Relaxed structures from a DFT study of Si(nPr)(OMe)3 adsorbed on TiN(111), with a full layer of NH in the places of the next N

They can include metastable forms and reference structures, such as a clean host or a free molecule. Learned potentials proposed many of the starting structures, and made any amorphous part.

A slab (C6H35N76O22SiTi76), relaxed in r2SCAN+rVV10 with the first 76 atoms held:
216
Lattice="13.0203 0 0 -6.5102 11.2759 0 0 0 34" pbc="T T F"
O 1.713 0.198 5
O 6.853 0.791 5
O 11.992 1.385 5
O 4.112 1.978 5
O 9.251 2.572 5
O 1.371 3.165 5
O 6.51 3.759 5
O -1.371 4.352 5
O 3.769 4.946 5
O 8.909 5.539 5
O 1.028 6.133 5
O 6.168 6.726 5
O -1.713 7.319 5
O 3.426 7.913 5
O -4.454 8.506 5
O 0.685 9.1 5
O 5.825 9.693 5
O -2.056 10.287 5
O 3.084 10.88 5
Ti 3.426 0.396 5.95
Ti 8.566 0.989 5.95
Ti 0.685 1.583 5.95
Ti 5.825 2.176 5.95
Ti 10.964 2.769 5.95
Ti 3.084 3.363 5.95
Ti 8.223 3.957 5.95
Ti 0.343 4.55 5.95
Ti 5.482 5.143 5.95
Ti -2.398 5.737 5.95
Ti 2.741 6.33 5.95
Ti 7.881 6.924 5.95
Ti 0 7.517 5.95
Ti 5.14 8.111 5.95
Ti -2.741 8.704 5.95
Ti 2.398 9.298 5.95
Ti -5.482 9.891 5.95
Ti -0.343 10.485 5.95
Ti 4.797 11.078 5.95
N 0 0 7.17
N 5.14 0.594 7.17
N 10.279 1.187 7.17
N 2.398 1.78 7.17
N 7.538 2.374 7.17
N -0.343 2.967 7.17
N 4.797 3.561 7.17
N 9.937 4.154 7.17
N 2.056 4.748 7.17
N 7.195 5.341 7.17
N -0.685 5.935 7.17
N 4.454 6.528 7.17
N -3.426 7.122 7.17
N 1.713 7.715 7.17
N 6.853 8.309 7.17
N -1.028 8.902 7.17
N 4.112 9.495 7.17
N -3.769 10.089 7.17
N 1.371 10.682 7.17
Ti 1.713 0.198 8.389
Ti 6.853 0.791 8.389
Ti 11.992 1.385 8.389
Ti 4.112 1.978 8.389
Ti 9.251 2.572 8.389
Ti 1.371 3.165 8.389
Ti 6.51 3.759 8.389
Ti -1.371 4.352 8.389
Ti 3.769 4.946 8.389
Ti 8.909 5.539 8.389
Ti 1.028 6.133 8.389
Ti 6.168 6.726 8.389
Ti -1.713 7.319 8.389
Ti 3.426 7.913 8.389
Ti -4.454 8.506 8.389
Ti 0.685 9.1 8.389
Ti 5.825 9.693 8.389
Ti -2.056 10.287 8.389
Ti 3.084 10.88 8.389
N 3.427 0.396 9.611
N 8.566 0.989 9.609
N 0.687 1.583 9.611
N 5.825 2.176 9.61
N 10.966 2.769 9.609
N 3.084 3.362 9.61
N 8.223 3.957 9.609
N 0.343 4.55 9.61
N 5.483 5.144 9.609
N -2.398 5.737 9.608
N 2.741 6.331 9.609
N 7.881 6.924 9.609
N 0.001 7.518 9.609
N 5.141 8.111 9.609
N -2.74 8.704 9.609
N 2.399 9.298 9.61
N -5.481 9.892 9.61
N -0.341 10.484 9.61
N 4.799 11.079 9.61
Ti 0.003 0.001 10.835
Ti 5.144 0.593 10.829
Ti 10.28 1.187 10.831
Ti 2.4 1.781 10.838
Ti 7.54 2.374 10.834
Ti -0.339 2.966 10.832
Ti 4.799 3.562 10.83
Ti 9.936 4.154 10.826
Ti 2.057 4.747 10.832
Ti 7.197 5.342 10.832
Ti -0.684 5.938 10.828
Ti 4.457 6.529 10.829
Ti -3.426 7.122 10.829
Ti 1.713 7.716 10.832
Ti 6.855 8.309 10.833
Ti -1.026 8.903 10.834
Ti 4.113 9.494 10.83
Ti -3.766 10.088 10.831
Ti 1.374 10.684 10.832
N 4.114 1.98 12.05
N -1.37 4.352 12.041
N 3.772 4.944 12.048
N 8.908 5.539 12.048
N 1.025 6.135 12.049
N -1.709 7.319 12.05
N 3.429 7.915 12.048
N -2.054 10.287 12.049
N 3.083 10.88 12.05
N 1.712 0.199 12.056
N 6.852 0.791 12.051
N 11.996 1.385 12.053
N 9.251 2.572 12.05
N 1.371 3.164 12.057
N 6.51 3.759 12.051
N 6.169 6.727 12.051
N -4.454 8.506 12.05
N 0.685 9.097 12.054
N 5.826 9.693 12.05
Ti 3.429 0.389 13.276
Ti 8.564 0.99 13.283
Ti 0.684 1.587 13.307
Ti 5.822 2.176 13.285
Ti 10.96 2.769 13.276
Ti 3.083 3.372 13.291
Ti 8.226 3.958 13.284
Ti 0.349 4.551 13.278
Ti 5.484 5.145 13.282
Ti -2.396 5.738 13.268
Ti 2.747 6.333 13.267
Ti 7.883 6.925 13.285
Ti 0.001 7.51 13.304
Ti 5.142 8.113 13.285
Ti -2.74 8.699 13.276
Ti 2.399 9.298 13.282
Ti -5.479 9.893 13.285
Ti -0.342 10.484 13.281
Ti 4.795 11.078 13.276
N 9.942 4.156 14.345
N 5.138 0.592 14.356
N 10.279 1.187 14.354
N 2.406 1.778 14.35
N 7.538 2.374 14.355
N -0.349 2.972 14.355
N 4.797 3.561 14.359
N 2.06 4.752 14.351
N 7.198 5.341 14.356
N -0.685 5.93 14.354
N 4.454 6.529 14.352
N -3.425 7.119 14.351
N 1.72 7.712 14.351
N 6.855 8.31 14.357
N -1.029 8.901 14.357
N 4.112 9.496 14.356
N -3.765 10.087 14.353
N 1.371 10.683 14.355
N 6.507 11.274 14.356
H 5.145 0.589 15.371
H 10.278 1.17 15.368
H 2.507 1.763 15.358
H 7.54 2.375 15.369
H -0.436 3.047 15.363
H 4.798 3.573 15.373
H 9.973 4.19 15.357
H 2.039 4.876 15.359
H 7.196 5.342 15.37
H -0.755 5.812 15.36
H 4.438 6.517 15.367
H -3.402 7.106 15.366
H 1.761 7.681 15.363
H 6.861 8.305 15.372
H -1.05 8.923 15.371
H 4.115 9.493 15.37
H -3.742 10.048 15.367
H 1.373 10.678 15.37
H 6.477 11.241 15.369
H 1.494 2.991 16.549
H 1.714 0.326 16.672
H 0.027 7.342 16.828
H -0.409 1.562 17.176
H 10.441 2.966 17.248
O -1.225 4.528 17.337
O 1.117 5.724 17.532
C 1.209 2.925 17.605
H 9.768 4.566 17.624
C 1.313 0.378 17.687
C 0.649 7.061 17.682
H 1.516 7.723 17.721
C 10.612 3.895 17.802
C 0.444 1.619 17.863
H -5.763 10.737 17.868
Si 0.246 4.442 18.04
H 2.148 2.929 18.173
H 2.158 0.394 18.381
H 0.072 7.184 18.604
H 0.019 1.624 18.874
H 10.667 3.676 18.871
O -0.064 4.519 19.651
H 1.785 5.104 20.416
C 0.965 4.409 20.621
H 1.368 3.391 20.655
H 0.541 4.647 21.597

A slab (C6H35N76O22SiTi76), relaxed in r2SCAN+rVV10 with the first 76 atoms held:
216
Lattice="13.0203 0 0 -6.5102 11.2759 0 0 0 34" pbc="T T F"
O 1.713 0.198 5
O 6.853 0.791 5
O 11.992 1.385 5
O 4.112 1.978 5
O 9.251 2.572 5
O 1.371 3.165 5
O 6.51 3.759 5
O -1.371 4.352 5
O 3.769 4.946 5
O 8.909 5.539 5
O 1.028 6.133 5
O 6.168 6.726 5
O -1.713 7.319 5
O 3.426 7.913 5
O -4.454 8.506 5
O 0.685 9.1 5
O 5.825 9.693 5
O -2.056 10.287 5
O 3.084 10.88 5
Ti 3.426 0.396 5.95
Ti 8.566 0.989 5.95
Ti 0.685 1.583 5.95
Ti 5.825 2.176 5.95
Ti 10.964 2.769 5.95
Ti 3.084 3.363 5.95
Ti 8.223 3.957 5.95
Ti 0.343 4.55 5.95
Ti 5.482 5.143 5.95
Ti -2.398 5.737 5.95
Ti 2.741 6.33 5.95
Ti 7.881 6.924 5.95
Ti 0 7.517 5.95
Ti 5.14 8.111 5.95
Ti -2.741 8.704 5.95
Ti 2.398 9.298 5.95
Ti -5.482 9.891 5.95
Ti -0.343 10.485 5.95
Ti 4.797 11.078 5.95
N 0 0 7.17
N 5.14 0.594 7.17
N 10.279 1.187 7.17
N 2.398 1.78 7.17
N 7.538 2.374 7.17
N -0.343 2.967 7.17
N 4.797 3.561 7.17
N 9.937 4.154 7.17
N 2.056 4.748 7.17
N 7.195 5.341 7.17
N -0.685 5.935 7.17
N 4.454 6.528 7.17
N -3.426 7.122 7.17
N 1.713 7.715 7.17
N 6.853 8.309 7.17
N -1.028 8.902 7.17
N 4.112 9.495 7.17
N -3.769 10.089 7.17
N 1.371 10.682 7.17
Ti 1.713 0.198 8.389
Ti 6.853 0.791 8.389
Ti 11.992 1.385 8.389
Ti 4.112 1.978 8.389
Ti 9.251 2.572 8.389
Ti 1.371 3.165 8.389
Ti 6.51 3.759 8.389
Ti -1.371 4.352 8.389
Ti 3.769 4.946 8.389
Ti 8.909 5.539 8.389
Ti 1.028 6.133 8.389
Ti 6.168 6.726 8.389
Ti -1.713 7.319 8.389
Ti 3.426 7.913 8.389
Ti -4.454 8.506 8.389
Ti 0.685 9.1 8.389
Ti 5.825 9.693 8.389
Ti -2.056 10.287 8.389
Ti 3.084 10.88 8.389
N 3.427 0.395 9.609
N 8.567 0.989 9.609
N 0.686 1.582 9.609
N 5.825 2.176 9.609
N 10.964 2.769 9.61
N 3.085 3.364 9.608
N 8.224 3.957 9.61
N 0.343 4.551 9.608
N 5.483 5.145 9.609
N -2.399 5.737 9.609
N 2.743 6.332 9.609
N 7.881 6.924 9.61
N 0.001 7.518 9.609
N 5.14 8.111 9.611
N -2.74 8.704 9.61
N 2.399 9.297 9.61
N -5.481 9.891 9.61
N -0.342 10.484 9.609
N 4.798 11.079 9.611
Ti 0.003 0 10.836
Ti 5.144 0.591 10.827
Ti 10.279 1.189 10.832
Ti 2.402 1.78 10.825
Ti 7.538 2.374 10.83
Ti -0.343 2.966 10.829
Ti 4.801 3.563 10.832
Ti 9.94 4.155 10.835
Ti 2.06 4.75 10.827
Ti 7.197 5.342 10.831
Ti -0.686 5.937 10.829
Ti 4.455 6.527 10.837
Ti -3.425 7.122 10.833
Ti 1.715 7.715 10.831
Ti 6.854 8.31 10.832
Ti -1.025 8.902 10.832
Ti 4.113 9.497 10.831
Ti -3.766 10.09 10.833
Ti 1.373 10.683 10.833
N 6.853 0.79 12.05
N 4.112 1.977 12.043
N 1.373 3.163 12.04
N 6.511 3.76 12.05
N 1.03 6.135 12.046
N 1.716 0.2 12.052
N 11.993 1.388 12.053
N 9.254 2.571 12.052
N -1.373 4.351 12.05
N 3.769 4.947 12.055
N 8.909 5.539 12.051
N 6.168 6.725 12.052
N -1.714 7.319 12.051
N 3.425 7.913 12.053
N -4.454 8.506 12.051
N 0.686 9.1 12.051
N 5.826 9.691 12.052
N -2.054 10.288 12.051
N 3.084 10.88 12.05
Ti 3.424 0.398 13.281
Ti 8.566 0.989 13.28
Ti 0.695 1.585 13.289
Ti 5.827 2.173 13.275
Ti 10.974 2.768 13.301
Ti 3.083 3.374 13.275
Ti 8.222 3.954 13.277
Ti 0.339 4.554 13.256
Ti 5.482 5.142 13.291
Ti -2.396 5.736 13.289
Ti 2.74 6.327 13.296
Ti 7.882 6.92 13.281
Ti 0 7.52 13.28
Ti 5.142 8.115 13.282
Ti -2.74 8.702 13.283
Ti 2.398 9.296 13.284
Ti -5.479 9.888 13.286
Ti -0.346 10.487 13.285
Ti 4.796 11.077 13.278
N 0.001 -0.001 14.341
N -0.337 2.967 14.347
N 4.797 3.554 14.348
N 2.05 4.745 14.349
N -0.68 5.933 14.349
N 5.137 0.597 14.356
N 10.279 1.183 14.359
N 2.4 1.787 14.354
N 7.538 2.373 14.352
N 9.936 4.153 14.358
N 7.197 5.339 14.358
N 4.457 6.53 14.358
N -3.426 7.12 14.357
N 1.712 7.714 14.36
N 6.854 8.308 14.358
N -1.028 8.902 14.355
N 4.112 9.496 14.355
N -3.768 10.088 14.355
N 1.371 10.682 14.354
H 13.004 0.02 15.351
H 5.131 0.608 15.371
H 10.257 1.169 15.373
H 2.532 1.875 15.356
H 7.532 2.367 15.367
H -0.202 3.035 15.351
H 4.796 3.49 15.359
H 9.883 4.155 15.37
H 1.901 4.692 15.352
H 7.201 5.335 15.372
H -0.644 5.928 15.362
H 4.474 6.559 15.372
H -3.423 7.124 15.372
H 1.707 7.71 15.374
H 6.871 8.285 15.372
H -1.023 8.902 15.37
H 4.107 9.496 15.37
H -3.749 10.087 15.37
H 1.37 10.681 15.369
H 3.557 4.779 16.713
H 1.391 0.675 16.754
H -1.455 4.132 16.883
H 6.026 10.052 16.885
H 12.027 1.259 16.999
O 0.547 3.845 17.248
O 3.012 2.958 17.543
C 3.684 4.212 17.64
C 1.015 0.99 17.734
C -0.719 4.343 17.663
C 12.523 0.738 17.827
H 4.748 4.018 17.792
H -0.65 5.425 17.799
H 4.565 10.389 17.818
C 5.649 10.533 17.792
Si 1.471 2.759 18.04
H 1.543 0.367 18.469
H 3.311 4.805 18.481
H -1.041 3.895 18.606
H 6.079 10.008 18.648
H 12.125 1.181 18.747
O 1.287 3.152 19.624
H 2.992 2.29 20.458
C 1.926 2.428 20.662
H 1.465 1.444 20.799
H 1.818 2.993 21.588

A slab (C6H35N76O22SiTi76), relaxed in r2SCAN+rVV10 with the first 76 atoms held:
216
Lattice="13.0203 0 0 -6.5102 11.2759 0 0 0 34" pbc="T T F"
O 1.713 0.198 5
O 6.853 0.791 5
O 11.992 1.385 5
O 4.112 1.978 5
O 9.251 2.572 5
O 1.371 3.165 5
O 6.51 3.759 5
O -1.371 4.352 5
O 3.769 4.946 5
O 8.909 5.539 5
O 1.028 6.133 5
O 6.168 6.726 5
O -1.713 7.319 5
O 3.426 7.913 5
O -4.454 8.506 5
O 0.685 9.1 5
O 5.825 9.693 5
O -2.056 10.287 5
O 3.084 10.88 5
Ti 3.426 0.396 5.95
Ti 8.566 0.989 5.95
Ti 0.685 1.583 5.95
Ti 5.825 2.176 5.95
Ti 10.964 2.769 5.95
Ti 3.084 3.363 5.95
Ti 8.223 3.957 5.95
Ti 0.343 4.55 5.95
Ti 5.482 5.143 5.95
Ti -2.398 5.737 5.95
Ti 2.741 6.33 5.95
Ti 7.881 6.924 5.95
Ti 0 7.517 5.95
Ti 5.14 8.111 5.95
Ti -2.741 8.704 5.95
Ti 2.398 9.298 5.95
Ti -5.482 9.891 5.95
Ti -0.343 10.485 5.95
Ti 4.797 11.078 5.95
N 0 0 7.17
N 5.14 0.594 7.17
N 10.279 1.187 7.17
N 2.398 1.78 7.17
N 7.538 2.374 7.17
N -0.343 2.967 7.17
N 4.797 3.561 7.17
N 9.937 4.154 7.17
N 2.056 4.748 7.17
N 7.195 5.341 7.17
N -0.685 5.935 7.17
N 4.454 6.528 7.17
N -3.426 7.122 7.17
N 1.713 7.715 7.17
N 6.853 8.309 7.17
N -1.028 8.902 7.17
N 4.112 9.495 7.17
N -3.769 10.089 7.17
N 1.371 10.682 7.17
Ti 1.713 0.198 8.389
Ti 6.853 0.791 8.389
Ti 11.992 1.385 8.389
Ti 4.112 1.978 8.389
Ti 9.251 2.572 8.389
Ti 1.371 3.165 8.389
Ti 6.51 3.759 8.389
Ti -1.371 4.352 8.389
Ti 3.769 4.946 8.389
Ti 8.909 5.539 8.389
Ti 1.028 6.133 8.389
Ti 6.168 6.726 8.389
Ti -1.713 7.319 8.389
Ti 3.426 7.913 8.389
Ti -4.454 8.506 8.389
Ti 0.685 9.1 8.389
Ti 5.825 9.693 8.389
Ti -2.056 10.287 8.389
Ti 3.084 10.88 8.389
N 3.426 0.396 9.609
N 8.567 0.988 9.609
N 0.686 1.583 9.61
N 5.826 2.175 9.608
N 10.966 2.769 9.61
N 3.083 3.363 9.609
N 8.225 3.957 9.609
N 0.343 4.55 9.61
N 5.483 5.144 9.608
N -2.397 5.738 9.61
N 2.741 6.331 9.609
N 7.882 6.926 9.609
N 0.001 7.518 9.61
N 5.141 8.111 9.609
N -2.74 8.705 9.611
N 2.399 9.298 9.61
N -5.481 9.891 9.611
N -0.342 10.485 9.61
N 4.797 11.078 9.611
Ti 0.001 0.002 10.831
Ti 5.141 0.594 10.832
Ti 10.28 1.188 10.836
Ti 2.4 1.781 10.835
Ti 7.541 2.371 10.827
Ti -0.341 2.968 10.833
Ti 4.797 3.56 10.825
Ti 9.941 4.154 10.83
Ti 2.056 4.748 10.829
Ti 7.198 5.345 10.827
Ti -0.682 5.935 10.833
Ti 4.456 6.529 10.829
Ti -3.424 7.122 10.834
Ti 1.716 7.716 10.833
Ti 6.855 8.308 10.838
Ti -1.025 8.903 10.831
Ti 4.114 9.495 10.829
Ti -3.767 10.091 10.832
Ti 1.374 10.682 10.833
N 6.509 3.759 12.038
N 3.769 4.945 12.044
N 8.91 5.542 12.048
N 3.427 7.914 12.05
N -2.055 10.287 12.05
N 1.713 0.198 12.051
N 6.855 0.793 12.051
N 11.994 1.384 12.052
N 4.113 1.981 12.051
N 9.252 2.568 12.051
N 1.372 3.167 12.053
N -1.368 4.352 12.052
N 1.029 6.132 12.051
N 6.171 6.726 12.053
N -1.711 7.32 12.05
N -4.454 8.505 12.055
N 0.685 9.1 12.052
N 5.824 9.694 12.05
N 3.082 10.881 12.054
Ti 3.428 0.398 13.282
Ti 8.561 0.996 13.302
Ti 0.686 1.581 13.284
Ti 5.821 2.181 13.281
Ti 10.968 2.769 13.285
Ti 3.089 3.365 13.286
Ti 8.231 3.953 13.259
Ti 0.348 4.549 13.286
Ti 5.488 5.149 13.273
Ti -2.394 5.734 13.282
Ti 2.74 6.331 13.276
Ti 7.882 6.922 13.302
Ti 0 7.519 13.285
Ti 5.134 8.107 13.281
Ti -2.742 8.705 13.281
Ti 2.398 9.299 13.284
Ti -5.479 9.893 13.283
Ti -0.343 10.484 13.28
Ti 4.799 11.074 13.281
N 7.536 2.378 14.347
N 4.806 3.565 14.347
N 7.198 5.333 14.345
N 5.139 0.594 14.352
N 10.281 1.186 14.357
N 2.4 1.78 14.354
N -0.341 2.966 14.358
N 9.936 4.155 14.351
N 2.062 4.749 14.358
N -0.684 5.935 14.357
N 4.454 6.524 14.352
N -3.423 7.119 14.356
N 1.714 7.714 14.353
N 6.85 8.31 14.352
N -1.029 8.902 14.356
N 4.113 9.494 14.357
N -3.767 10.09 14.355
N 1.369 10.682 14.358
N -6.51 11.274 14.358
H 7.429 2.492 15.349
H 7.261 5.192 15.347
H 5.168 0.589 15.366
H 10.307 1.169 15.371
H 2.403 1.78 15.369
H -0.336 2.968 15.372
H 4.829 3.687 15.353
H 9.923 4.147 15.366
H 2.087 4.767 15.373
H -0.677 5.932 15.371
H 4.414 6.465 15.364
H -3.379 7.129 15.369
H 1.725 7.705 15.368
H 6.78 8.344 15.362
H -1.023 8.904 15.371
H 4.11 9.486 15.372
H -3.742 10.112 15.369
H 1.364 10.68 15.373
H -6.505 11.273 15.373
H 6.371 6.638 16.669
H -4.738 8.514 16.703
H 8.876 2.348 17.02
H 4.486 2.348 17.056
H 8.748 6.101 17.13
O 7.254 3.556 17.276
H 3.022 3.255 17.489
O 4.744 4.356 17.539
C 4.077 3.11 17.727
C 6.687 6.387 17.689
C -4.492 8.162 17.708
C 8.492 3.052 17.762
H 9.224 3.855 17.892
C 8.183 6.686 17.866
H -3.426 8.343 17.869
Si 6.276 4.615 18.043
H 6.094 7.027 18.355
H -5.048 8.772 18.425
H 8.354 2.54 18.717
H 4.17 2.764 18.761
H 8.517 6.339 18.851
O 6.449 4.26 19.637
H 4.739 5.195 20.385
C 5.786 5.007 20.644
H 6.284 5.968 20.811
H 5.817 4.434 21.572

A slab (C6H35N76O22SiTi76), relaxed in r2SCAN+rVV10 with the first 76 atoms held:
216
Lattice="13.0203 0 0 -6.5102 11.2759 0 0 0 34" pbc="T T F"
O 1.713 0.198 5
O 6.853 0.791 5
O 11.992 1.385 5
O 4.112 1.978 5
O 9.251 2.572 5
O 1.371 3.165 5
O 6.51 3.759 5
O -1.371 4.352 5
O 3.769 4.946 5
O 8.909 5.539 5
O 1.028 6.133 5
O 6.168 6.726 5
O -1.713 7.319 5
O 3.426 7.913 5
O -4.454 8.506 5
O 0.685 9.1 5
O 5.825 9.693 5
O -2.056 10.287 5
O 3.084 10.88 5
Ti 3.426 0.396 5.95
Ti 8.566 0.989 5.95
Ti 0.685 1.583 5.95
Ti 5.825 2.176 5.95
Ti 10.964 2.769 5.95
Ti 3.084 3.363 5.95
Ti 8.223 3.957 5.95
Ti 0.343 4.55 5.95
Ti 5.482 5.143 5.95
Ti -2.398 5.737 5.95
Ti 2.741 6.33 5.95
Ti 7.881 6.924 5.95
Ti 0 7.517 5.95
Ti 5.14 8.111 5.95
Ti -2.741 8.704 5.95
Ti 2.398 9.298 5.95
Ti -5.482 9.891 5.95
Ti -0.343 10.485 5.95
Ti 4.797 11.078 5.95
N 0 0 7.17
N 5.14 0.594 7.17
N 10.279 1.187 7.17
N 2.398 1.78 7.17
N 7.538 2.374 7.17
N -0.343 2.967 7.17
N 4.797 3.561 7.17
N 9.937 4.154 7.17
N 2.056 4.748 7.17
N 7.195 5.341 7.17
N -0.685 5.935 7.17
N 4.454 6.528 7.17
N -3.426 7.122 7.17
N 1.713 7.715 7.17
N 6.853 8.309 7.17
N -1.028 8.902 7.17
N 4.112 9.495 7.17
N -3.769 10.089 7.17
N 1.371 10.682 7.17
Ti 1.713 0.198 8.389
Ti 6.853 0.791 8.389
Ti 11.992 1.385 8.389
Ti 4.112 1.978 8.389
Ti 9.251 2.572 8.389
Ti 1.371 3.165 8.389
Ti 6.51 3.759 8.389
Ti -1.371 4.352 8.389
Ti 3.769 4.946 8.389
Ti 8.909 5.539 8.389
Ti 1.028 6.133 8.389
Ti 6.168 6.726 8.389
Ti -1.713 7.319 8.389
Ti 3.426 7.913 8.389
Ti -4.454 8.506 8.389
Ti 0.685 9.1 8.389
Ti 5.825 9.693 8.389
Ti -2.056 10.287 8.389
Ti 3.084 10.88 8.389
N 3.427 0.396 9.61
N 8.567 0.99 9.609
N 0.686 1.583 9.611
N 5.826 2.176 9.61
N 10.966 2.77 9.611
N 3.084 3.364 9.61
N 8.224 3.957 9.61
N 0.344 4.551 9.61
N 5.483 5.143 9.609
N -2.398 5.737 9.61
N 2.742 6.329 9.609
N 7.882 6.924 9.609
N -0.001 7.517 9.61
N 5.142 8.11 9.608
N -2.741 8.705 9.61
N 2.399 9.298 9.607
N -5.482 9.892 9.61
N -0.343 10.485 9.609
N 4.799 11.079 9.609
Ti 0.003 0 10.835
Ti 5.141 0.594 10.836
Ti 10.283 1.187 10.831
Ti 2.401 1.781 10.831
Ti 7.541 2.374 10.833
Ti -0.34 2.969 10.832
Ti 4.801 3.56 10.831
Ti 9.938 4.155 10.831
Ti 2.057 4.749 10.838
Ti 7.197 5.341 10.832
Ti -0.684 5.935 10.835
Ti 4.456 6.528 10.828
Ti -3.425 7.122 10.832
Ti 1.714 7.711 10.826
Ti 6.857 8.309 10.83
Ti -1.028 8.904 10.829
Ti 4.116 9.497 10.825
Ti -3.769 10.089 10.833
Ti 1.37 10.685 10.828
N 6.169 6.725 12.047
N -1.713 7.321 12.05
N 3.426 7.909 12.041
N 0.681 9.101 12.042
N 3.088 10.884 12.044
N 1.714 0.197 12.052
N 6.854 0.79 12.054
N 11.992 1.383 12.053
N 4.112 1.979 12.05
N 9.252 2.572 12.05
N 1.37 3.165 12.052
N 6.51 3.76 12.052
N -1.369 4.351 12.052
N 3.771 4.949 12.052
N 8.909 5.539 12.051
N 1.03 6.133 12.055
N -4.454 8.507 12.053
N 5.826 9.695 12.05
N -2.053 10.286 12.054
Ti 2.403 9.3 13.249
Ti 3.425 0.395 13.282
Ti 8.563 0.988 13.284
Ti 0.687 1.584 13.282
Ti 5.826 2.179 13.283
Ti 10.964 2.77 13.281
Ti 3.087 3.36 13.276
Ti 8.222 3.96 13.285
Ti 0.344 4.55 13.291
Ti 5.479 5.147 13.285
Ti -2.4 5.736 13.281
Ti 2.742 6.337 13.299
Ti 7.883 6.925 13.283
Ti 0.003 7.516 13.277
Ti 5.142 8.113 13.266
Ti -2.737 8.704 13.283
Ti -5.481 9.889 13.289
Ti -0.336 10.487 13.299
Ti 4.795 11.074 13.299
N 1.716 7.725 14.344
N 4.106 9.493 14.339
N 1.375 10.681 14.342
N 0 0 14.358
N 5.138 0.594 14.356
N 10.278 1.186 14.359
N 2.4 1.78 14.355
N 7.54 2.377 14.354
N -0.342 2.967 14.358
N 4.796 3.561 14.355
N 9.937 4.154 14.355
N 2.06 4.746 14.354
N 7.194 5.344 14.356
N -0.688 5.936 14.351
N 4.455 6.534 14.359
N -3.424 7.121 14.355
N 6.85 8.307 14.354
N -1.021 8.9 14.361
N -3.767 10.089 14.357
H 1.67 7.855 15.348
H 4.071 9.364 15.345
H 1.511 10.563 15.341
H 0.007 0.008 15.372
H 5.12 0.613 15.37
H 10.261 1.197 15.373
H 2.403 1.783 15.369
H 7.547 2.364 15.369
H -0.357 2.948 15.372
H 4.802 3.567 15.37
H 9.94 4.151 15.37
H 2.123 4.714 15.365
H 7.194 5.344 15.37
H -0.712 5.931 15.365
H 4.503 6.59 15.372
H -3.428 7.118 15.37
H 6.822 8.28 15.368
H -1.022 8.895 15.376
H -3.763 10.085 15.371
H 2.528 6.467 16.744
H 0.595 4.643 16.762
H 0.066 10.78 16.981
H 0.152 7.081 17.108
H 4.433 10.737 17.077
O 1.698 9.597 17.284
H 5.911 9.795 17.356
O 4.182 8.724 17.549
C 0.303 5.03 17.742
C 2.185 6.757 17.745
C 4.886 9.954 17.694
H -0.774 4.879 17.848
C 0.468 10.129 17.76
C 0.677 6.501 17.877
H -0.258 9.336 17.962
Si 2.646 8.523 18.067
H 2.736 6.117 18.447
H 0.804 4.429 18.505
H 4.897 10.282 18.738
H 0.625 10.705 18.674
H 0.318 6.879 18.842
O 2.49 8.913 19.653
H 4.202 8.017 20.442
C 3.146 8.184 20.678
H 2.666 7.214 20.839
H 3.082 8.76 21.601
